Relaxed structures: Fdd2 PtF4(100) on I4/mmm SnF4(001)

3 cells of PtF4(100) on 5 of SnF4(001), with [01-1] along [110]; the film is strained by +3.8% and −0.1% in the plane and −1.4% along its normal. The learned potential PET-MAD placed the film on the substrate, for up to three pairs of terminations. DFT then relaxed up to 6 Å on each side of the interface, with the rest of the substrate held and the rest of the film rigid, and the same atoms of each slab alone.

The strained slab of Fdd2 PtF4(100) alone (96 F and 24 Pt atoms), relaxed in r2SCAN+rVV10:
120
Lattice="4.0647 4.0647 0 -12.1941 8.1294 0 0 0 32" pbc="T T F"
F -2.747 2.128 6.743
F -4.101 7.55 6.738
F -9.514 8.91 6.745
F 0.073 1.337 6.776
F -1.288 6.758 6.769
F -6.706 8.112 6.765
Pt -0.063 6.088 7.997
Pt -5.48 7.442 7.993
Pt -10.891 8.802 8.003
F 1.728 2.091 9.123
F -3.693 3.438 9.121
F -5.05 8.858 9.117
F -0.245 0.321 9.242
F -0.901 2.977 9.177
F -6.32 4.332 9.176
F 1.207 5.051 9.191
F -1.608 5.728 9.24
F -4.206 6.408 9.184
F -7.027 7.093 9.235
F -9.632 7.743 9.192
F -7.672 9.754 9.18
Pt -1.371 1.57 10.336
Pt -2.723 6.988 10.336
Pt -8.147 8.344 10.334
F -2.456 2.659 11.426
F -3.811 8.071 11.428
F -9.229 9.433 11.425
F 0.188 1.992 11.464
F 2.224 3.999 11.457
F -0.435 4.665 11.454
F -3.194 5.353 11.457
F -5.853 6.024 11.457
F -8.615 6.708 11.455
F -1.162 7.41 11.462
F -6.591 8.767 11.463
F -7.209 11.44 11.454
Pt 0.652 3.631 12.581
Pt -4.767 4.986 12.581
Pt -6.122 10.406 12.581
F -0.199 0.307 13.734
F 1.846 2.424 13.715
F -0.861 3.104 13.735
F -3.573 3.779 13.715
F -6.281 4.459 13.735
F 1.163 5.049 13.716
F -1.554 5.727 13.734
F -4.256 6.404 13.716
F -6.974 7.082 13.734
F -9.676 7.759 13.716
F -4.928 9.199 13.715
F -7.636 9.879 13.735
Pt -2.063 4.307 14.869
Pt -7.483 5.662 14.869
Pt -8.838 11.082 14.869
F 0.274 1.923 15.948
F -1.081 7.343 15.948
F -6.501 8.697 15.948
F -2.532 2.658 15.979
F 2.295 3.958 16.042
F -0.502 4.699 16.021
F -3.125 5.313 16.042
F -5.922 6.054 16.021
F -8.544 6.668 16.042
F -3.887 8.078 15.979
F -9.307 9.433 15.979
F -7.276 11.473 16.021
Pt -0.025 6.341 17.133
Pt -5.445 7.696 17.133
Pt -10.864 9.051 17.133
F -0.184 0.394 18.287
F 1.841 2.34 18.268
F -0.876 3.017 18.286
F -3.579 3.694 18.268
F -6.296 4.372 18.286
F 1.169 5.134 18.267
F -1.539 5.814 18.287
F -4.251 6.489 18.267
F -6.958 7.169 18.287
F -9.67 7.844 18.267
F -4.934 9.114 18.268
F -7.651 9.792 18.286
Pt -1.386 1.597 19.421
Pt -2.741 7.017 19.421
Pt -8.16 8.372 19.421
F -2.483 2.641 20.529
F 2.208 4.023 20.55
F -3.212 5.378 20.55
F -8.631 6.733 20.55
F -3.838 8.06 20.529
F -9.258 9.415 20.529
F 0.175 1.973 20.562
F -0.452 4.712 20.606
F -5.872 6.067 20.606
F -1.18 7.393 20.562
F -6.599 8.747 20.562
F -7.227 11.486 20.606
Pt 0.643 3.62 21.68
Pt -4.777 4.975 21.68
Pt -6.132 10.394 21.68
F 1.76 2.349 22.782
F -0.856 3.048 22.827
F -3.659 3.704 22.782
F -6.275 4.403 22.827
F 1.108 5.044 22.82
F -4.312 6.399 22.82
F -9.732 7.754 22.82
F -5.014 9.124 22.782
F -7.63 9.823 22.827
F 3.735 4.197 23.014
F -1.684 5.552 23.014
F -7.104 6.907 23.014
Pt -2.132 4.059 24.044
Pt -7.552 5.414 24.044
Pt -8.907 10.833 24.044
F 2.073 3.387 25.278
F -0.763 4.224 25.308
F -3.347 4.742 25.278
F -6.183 5.579 25.308
F -8.767 6.097 25.278
F -7.538 10.998 25.308
